Relaxed structures from a DFT study of atomic H adsorbed on bare β-Si3N4(0001)

They can include metastable forms and reference structures, such as a clean host or a free molecule. Learned potentials proposed many of the starting structures, and made any amorphous part.

A slab (H19N60Si45, net moment 1 μB), relaxed in r2SCAN+rVV10 with the first 60 atoms held:
124
Lattice="13.1581 0 0 -6.5791 11.3953 0 0 0 24" pbc="T T F"
H 10.907 0.976 5
H 6.859 1.361 5
H 1.971 1.461 5
H 4.328 4.775 5
H 0.28 5.159 5
H 8.55 5.26 5
H -2.251 8.573 5
H 6.859 8.957 5
H 1.971 9.058 5
H 4.546 1.866 5.36
H -0.657 2.727 5.36
H 9.268 3.005 5.359
H -2.033 5.664 5.36
H 5.922 6.525 5.36
H 2.689 6.803 5.359
H 4.546 9.463 5.36
H -0.657 10.323 5.36
H -3.89 10.602 5.359
N 8.772 0 6.197
Si 10.487 0.212 6.197
Si 7.731 1.379 6.197
Si 1.52 2.207 6.197
N -0.203 2.392 6.197
N 4.609 2.426 6.197
N 8.752 2.779 6.197
N 2.193 3.798 6.197
Si 3.908 4.011 6.197
Si 1.152 5.177 6.197
Si 8.099 6.006 6.197
N -1.97 6.225 6.197
N 6.376 6.191 6.197
N 2.173 6.577 6.197
N -4.386 7.597 6.197
Si -2.672 7.809 6.197
Si 7.731 8.975 6.197
Si 1.52 9.804 6.197
N -0.203 9.989 6.197
N 4.609 10.023 6.197
N -4.406 10.375 6.197
N 4.386 0 7.649
N 10.985 1.02 7.649
N 1.97 1.372 7.649
N 6.782 1.406 7.649
Si 5.059 1.591 7.649
Si -1.152 2.42 7.649
Si 9.251 3.586 7.649
N -2.193 3.799 7.649
N 4.406 4.818 7.649
N 0.203 5.205 7.649
N 8.549 5.171 7.649
Si -1.52 5.389 7.649
Si 5.427 6.218 7.649
Si 2.672 7.384 7.649
N 4.386 7.597 7.649
N -2.173 8.617 7.649
N 1.97 8.969 7.649
N 6.782 9.003 7.649
Si 5.059 9.188 7.649
Si -1.152 10.017 7.649
Si -3.908 11.183 7.649
N 8.768 0.002 9.12
Si 10.499 0.184 9.072
Si 7.747 1.409 9.074
Si 1.484 2.211 9.067
N -0.235 2.355 9.114
N 4.651 2.413 9.117
N 8.738 2.823 9.114
N 2.194 3.797 9.118
Si 3.924 3.984 9.074
Si 1.17 5.206 9.072
Si 8.066 6.006 9.075
N -1.924 6.219 9.11
N 6.344 6.158 9.113
N 2.159 6.621 9.114
N 8.765 7.595 9.116
Si -2.666 7.783 9.07
Si 7.732 8.996 9.111
Si 1.488 9.806 9.073
N -0.236 9.959 9.114
N 4.642 10.014 9.108
N -4.419 10.413 9.112
N 10.894 1.031 10.546
N 6.813 1.336 10.549
N 2.015 1.432 10.541
N 4.324 4.827 10.547
N 0.242 5.12 10.542
N 8.6 5.238 10.544
N -2.27 8.632 10.54
N 2.007 9.038 10.548
Si 5.085 1.583 10.639
Si -1.182 2.406 10.634
Si 9.251 3.62 10.635
N -2.191 3.801 10.587
Si -1.492 5.38 10.632
Si 5.408 6.21 10.636
Si 2.674 7.417 10.636
N 4.386 7.6 10.583
N 6.818 8.998 10.573
Si 5.084 9.181 10.632
Si -1.173 9.987 10.633
Si -3.896 11.211 10.574
N -2.193 11.393 10.616
Si 7.953 1.478 11.797
Si 1.325 2.374 11.777
Si 3.87 3.778 11.795
Si 1.373 5.277 11.793
Si 7.924 6.167 11.799
Si -2.738 7.548 11.763
Si 1.323 9.958 11.797
Si 3.852 11.373 11.792
N -0.251 2.372 12.037
N 4.626 2.388 12.045
N 8.767 2.83 12.04
N -1.903 6.207 12.029
N 6.338 6.174 12.031
N 2.187 6.629 12.041
N -0.259 9.972 12.045
N 4.594 9.981 12.032
N -4.428 10.386 11.991
Si 7.671 9.025 12.093
N 8.754 0.008 12.263
N 2.19 3.805 12.254
N -4.378 7.588 12.252
H -3.821 10.554 12.786

A slab (H19N60Si45, net moment 1 μB), relaxed in r2SCAN+rVV10 with the first 60 atoms held:
124
Lattice="13.1581 0 0 -6.5791 11.3953 0 0 0 24" pbc="T T F"
H 10.907 0.976 5
H 6.859 1.361 5
H 1.971 1.461 5
H 4.328 4.775 5
H 0.28 5.159 5
H 8.55 5.26 5
H -2.251 8.573 5
H 6.859 8.957 5
H 1.971 9.058 5
H 4.546 1.866 5.36
H -0.657 2.727 5.36
H 9.268 3.005 5.359
H -2.033 5.664 5.36
H 5.922 6.525 5.36
H 2.689 6.803 5.359
H 4.546 9.463 5.36
H -0.657 10.323 5.36
H -3.89 10.602 5.359
N 8.772 0 6.197
Si 10.487 0.212 6.197
Si 7.731 1.379 6.197
Si 1.52 2.207 6.197
N -0.203 2.392 6.197
N 4.609 2.426 6.197
N 8.752 2.779 6.197
N 2.193 3.798 6.197
Si 3.908 4.011 6.197
Si 1.152 5.177 6.197
Si 8.099 6.006 6.197
N -1.97 6.225 6.197
N 6.376 6.191 6.197
N 2.173 6.577 6.197
N -4.386 7.597 6.197
Si -2.672 7.809 6.197
Si 7.731 8.975 6.197
Si 1.52 9.804 6.197
N -0.203 9.989 6.197
N 4.609 10.023 6.197
N -4.406 10.375 6.197
N 4.386 0 7.649
N 10.985 1.02 7.649
N 1.97 1.372 7.649
N 6.782 1.406 7.649
Si 5.059 1.591 7.649
Si -1.152 2.42 7.649
Si 9.251 3.586 7.649
N -2.193 3.799 7.649
N 4.406 4.818 7.649
N 0.203 5.205 7.649
N 8.549 5.171 7.649
Si -1.52 5.389 7.649
Si 5.427 6.218 7.649
Si 2.672 7.384 7.649
N 4.386 7.597 7.649
N -2.173 8.617 7.649
N 1.97 8.969 7.649
N 6.782 9.003 7.649
Si 5.059 9.188 7.649
Si -1.152 10.017 7.649
Si -3.908 11.183 7.649
N 8.776 0.006 9.12
Si 10.506 0.181 9.07
Si 7.746 1.409 9.075
Si 1.494 2.194 9.113
N -0.23 2.368 9.097
N 4.652 2.415 9.113
N 8.747 2.822 9.117
N 2.198 3.787 9.118
Si 3.922 3.982 9.074
Si 1.172 5.189 9.071
Si 8.065 6.005 9.074
N -1.925 6.213 9.115
N 6.345 6.155 9.114
N 2.153 6.617 9.111
N -4.385 7.593 9.122
Si -2.655 7.782 9.074
Si 7.748 9.001 9.073
Si 1.489 9.809 9.071
N -0.232 9.957 9.112
N 4.657 10.014 9.114
N -4.415 10.41 9.109
N 10.923 1.033 10.541
N 6.817 1.336 10.549
N 4.314 4.834 10.543
N 0.237 5.102 10.545
N 8.599 5.231 10.546
N -2.246 8.618 10.547
N 6.814 8.916 10.544
N 2.029 9.048 10.539
N 4.388 0.001 10.584
N 1.958 1.401 10.588
Si 5.076 1.582 10.637
Si -1.169 2.422 10.577
Si 9.249 3.611 10.642
N -2.182 3.804 10.617
Si -1.483 5.392 10.637
Si 5.397 6.204 10.634
Si 2.665 7.415 10.633
N 4.382 7.598 10.589
Si 5.083 9.172 10.636
Si -1.174 10.005 10.636
Si -3.907 11.197 10.635
Si 7.957 1.465 11.795
Si 3.843 3.787 11.796
Si 1.4 5.263 11.775
Si 7.904 6.138 11.799
Si -2.708 7.568 11.797
Si -5.201 9.03 11.792
Si 1.337 9.955 11.792
Si 3.88 11.376 11.795
N -0.208 2.29 11.974
N 4.626 2.408 12.024
N 8.771 2.821 12.044
N -1.922 6.196 12.043
N 6.325 6.171 12.038
N 2.148 6.654 12.031
N -0.243 9.984 12.036
N 4.652 9.998 12.036
N -4.342 10.353 12.023
Si 1.495 2.166 12.095
N 2.181 3.823 12.249
N 8.78 0.003 12.255
N 8.773 7.567 12.264
H 1.954 1.401 13.252
